Relaxed structures from a DFT study of these cases:
- Ir (Fm-3m)
- pseudomorphic Ir on Mo(110)

They can include metastable forms and reference structures, such as a clean host or a free molecule. Learned potentials proposed many of the starting structures, and made any amorphous part.

Whole layers (IrMo8), relaxed in r2SCAN+rVV10 with the first 2 atoms held:
9
Lattice="2.7222 0 0 1.8148 2.5665 0 0 0 37.6" pbc="T T F"
Mo 0 0 2
Mo 0.907 1.283 4.223
Mo 2.723 0.002 6.449
Mo 3.632 1.288 8.674
Mo 2.726 0.006 10.903
Mo 3.633 1.293 13.124
Mo 2.715 0.02 15.344
Mo 3.596 1.325 17.58
Ir 2.256 2.268 19.607

Whole layers (IrMo8), relaxed in PBEsol with the first 2 atoms held:
9
Lattice="2.7103 0 0 1.8069 2.5553 0 0 0 37.4361" pbc="T T F"
Mo 0 0 1.991
Mo 0.903 1.278 4.204
Mo 0 0 6.418
Mo 0.904 1.277 8.631
Mo 1.81 2.554 10.852
Mo 0.906 1.277 13.062
Mo 2.701 0.008 15.27
Mo 3.577 1.307 17.497
Ir 2.249 2.242 19.523

Whole layers (IrMo8), relaxed in rev-vdW-DF2 with the first 2 atoms held:
9
Lattice="2.7268 0 0 1.8179 2.5708 0 0 0 37.6635" pbc="T T F"
Mo 0 0 2.003
Mo 0.909 1.285 4.23
Mo 2.726 0 6.458
Mo 0.909 1.285 8.685
Mo 1.819 2.57 10.919
Mo 0.91 1.285 13.144
Mo 2.716 0.008 15.366
Mo 3.598 1.314 17.605
Ir 2.263 2.254 19.647

Whole layers (IrMo8), relaxed in RPBE with the first 2 atoms held:
9
Lattice="2.7495 0 0 1.833 2.5923 0 0 0 37.9779" pbc="T T F"
Mo 0 0 2.02
Mo 0.917 1.296 4.265
Mo 1.833 2.592 6.512
Mo 0.917 1.295 8.757
Mo 1.835 2.591 11.009
Mo 0.917 1.295 13.251
Mo 2.738 0.006 15.491
Mo 3.628 1.324 17.749
Ir 2.281 2.272 19.799

Whole layers (Ir2Mo8, net moment 0.6 μB), relaxed in r2SCAN+rVV10 with the first 2 atoms held:
10
Lattice="2.7222 0 0 1.8148 2.5665 0 0 0 37.6" pbc="T T F"
Mo 0 0 2
Mo 0.907 1.283 4.223
Mo 0.001 0 6.449
Mo 0.91 1.284 8.674
Mo 0.003 0.001 10.9
Mo 0.914 1.284 13.123
Mo 1.833 2.559 15.344
Mo 0.94 1.267 17.572
Ir 2.325 0.289 19.67
Ir 1.021 1.212 21.75

Whole layers (Ir2Mo8, net moment 0.6 μB), relaxed in r2SCAN+rVV10 with the first 2 atoms held:
10
Lattice="2.7222 0 0 1.8148 2.5665 0 0 0 37.6" pbc="T T F"
Mo 0 0 2
Mo 0.907 1.283 4.223
Mo 1.815 2.566 6.449
Mo 0.907 1.282 8.673
Mo 1.814 2.565 10.9
Mo 3.627 1.282 13.123
Mo 2.708 0.006 15.344
Mo 3.603 1.298 17.571
Ir 2.218 2.276 19.67
Ir 3.523 1.353 21.749

Whole layers (Ir2Mo8), relaxed in PBEsol with the first 2 atoms held:
10
Lattice="2.7103 0 0 1.8069 2.5553 0 0 0 37.4361" pbc="T T F"
Mo 0 0 1.991
Mo 0.903 1.278 4.204
Mo 1.807 2.555 6.418
Mo 3.613 1.277 8.632
Mo 2.708 0 10.849
Mo 0.903 1.276 13.062
Mo 1.819 2.544 15.271
Mo 0.932 1.256 17.492
Ir 2.29 0.296 19.588
Ir 0.986 1.219 21.668

Whole layers (Ir2Mo8), relaxed in rev-vdW-DF2 with the first 2 atoms held:
10
Lattice="2.7268 0 0 1.8179 2.5708 0 0 0 37.6635" pbc="T T F"
Mo 0 0 2.003
Mo 0.909 1.285 4.23
Mo 0 0 6.457
Mo 0.909 1.286 8.684
Mo 2.726 0.001 10.914
Mo 0.911 1.285 13.14
Mo 1.833 2.562 15.363
Mo 0.94 1.265 17.596
Ir 2.306 0.3 19.704
Ir 0.997 1.229 21.807

Whole layers (Ir2Mo8), relaxed in RPBE with the first 2 atoms held:
10
Lattice="2.7495 0 0 1.833 2.5923 0 0 0 37.9779" pbc="T T F"
Mo 0 0 2.02
Mo 0.917 1.296 4.265
Mo 0.001 0 6.513
Mo 0.919 1.297 8.758
Mo 0.003 0.002 11.008
Mo 0.922 1.297 13.253
Mo 1.852 2.584 15.494
Mo 0.952 1.278 17.747
Ir 2.333 0.303 19.868
Ir 1.015 1.237 21.983

Whole layers (Ir3Mo8, net moment 0.7 μB), relaxed in r2SCAN+rVV10 with the first 2 atoms held:
11
Lattice="2.7222 0 0 1.8148 2.5665 0 0 0 37.6" pbc="T T F"
Mo 0 0 2
Mo 0.907 1.283 4.223
Mo 0.002 0.001 6.449
Mo 0.91 1.286 8.673
Mo 0.003 0.004 10.901
Mo 0.913 1.288 13.125
Mo 1.832 2.564 15.341
Mo 0.937 1.273 17.573
Ir 2.305 0.305 19.671
Ir 1.037 1.205 21.78
Ir 2.368 0.264 23.821

Whole layers (Ir3Mo8, net moment 0.4 μB), relaxed in r2SCAN+rVV10 with the first 2 atoms held:
11
Lattice="2.7222 0 0 1.8148 2.5665 0 0 0 37.6" pbc="T T F"
Mo 0 0 2
Mo 0.907 1.283 4.223
Mo 0.001 0 6.45
Mo 0.909 1.283 8.674
Mo 0.001 0.001 10.901
Mo 0.91 1.284 13.126
Mo 1.829 2.56 15.342
Mo 0.937 1.267 17.573
Ir 2.296 0.307 19.671
Ir 1.022 1.211 21.787
Ir 2.413 2.146 23.845

Whole layers (Ir3Mo8), relaxed in PBEsol with the first 2 atoms held:
11
Lattice="2.7103 0 0 1.8069 2.5553 0 0 0 37.4361" pbc="T T F"
Mo 0 0 1.991
Mo 0.903 1.278 4.204
Mo 1.807 2.555 6.418
Mo 0.904 1.277 8.631
Mo 2.709 0 10.849
Mo 3.613 1.278 13.064
Mo 1.818 2.547 15.268
Mo 0.93 1.255 17.491
Ir 2.268 0.311 19.59
Ir 0.995 1.214 21.707
Ir 2.38 2.142 23.772

Whole layers (Ir3Mo8), relaxed in rev-vdW-DF2 with the first 2 atoms held:
11
Lattice="2.7268 0 0 1.8179 2.5708 0 0 0 37.6635" pbc="T T F"
Mo 0 0 2.003
Mo 0.909 1.285 4.23
Mo 1.818 2.57 6.458
Mo 0.909 1.284 8.684
Mo 1.817 2.57 10.915
Mo 0.908 1.284 13.144
Mo 1.831 2.559 15.363
Mo 0.94 1.26 17.597
Ir 2.285 0.31 19.709
Ir 1.008 1.218 21.845
Ir 2.404 2.148 23.929

Whole layers (Ir3Mo8), relaxed in RPBE with the first 2 atoms held:
11
Lattice="2.7495 0 0 1.833 2.5923 0 0 0 37.9779" pbc="T T F"
Mo 0 0 2.02
Mo 0.917 1.296 4.265
Mo 1.833 2.592 6.513
Mo 0.917 1.296 8.758
Mo 2.749 0.001 11.007
Mo 3.665 1.296 13.255
Mo 1.845 2.583 15.492
Mo 0.945 1.275 17.746
Ir 2.301 0.317 19.871
Ir 1.016 1.23 22.022
Ir 2.424 2.168 24.117

Whole layers (IrMo8), relaxed in r2SCAN+rVV10 with the first 2 atoms held:
9
Lattice="2.7222 0 0 1.8148 2.5665 0 0 0 37.6" pbc="T T F"
Mo 0 0 2
Mo 0.907 1.283 4.223
Mo 1.815 2.566 6.447
Mo 0.908 1.281 8.675
Mo 1.818 2.562 10.901
Mo 0.921 1.271 13.124
Mo 1.831 2.552 15.342
Ir 3.218 1.571 17.485
Mo 1.907 2.497 19.569

Whole layers (IrMo8), relaxed in PBEsol with the first 2 atoms held:
9
Lattice="2.7103 0 0 1.8069 2.5553 0 0 0 37.4361" pbc="T T F"
Mo 0 0 1.991
Mo 0.903 1.278 4.204
Mo 2.71 0 6.416
Mo 3.613 1.278 8.633
Mo 1.809 2.554 10.85
Mo 0.916 1.268 13.061
Mo 1.823 2.542 15.272
Ir 3.184 1.58 17.414
Mo 1.881 2.501 19.497

Whole layers (IrMo8), relaxed in rev-vdW-DF2 with the first 2 atoms held:
9
Lattice="2.7268 0 0 1.8179 2.5708 0 0 0 37.6635" pbc="T T F"
Mo 0 0 2.003
Mo 0.909 1.285 4.23
Mo 2.726 0 6.455
Mo 3.635 1.286 8.684
Mo 1.819 2.57 10.914
Mo 0.921 1.277 13.139
Mo 1.833 2.56 15.361
Ir 3.199 1.594 17.518
Mo 1.89 2.519 19.618

Whole layers (IrMo8), relaxed in RPBE with the first 2 atoms held:
9
Lattice="2.7495 0 0 1.833 2.5923 0 0 0 37.9779" pbc="T T F"
Mo 0 0 2.02
Mo 0.917 1.296 4.265
Mo 0 0 6.511
Mo 0.917 1.296 8.76
Mo 1.837 2.59 11.008
Mo 0.932 1.286 13.253
Mo 1.851 2.579 15.493
Ir 3.231 1.604 17.668
Mo 1.912 2.536 19.777
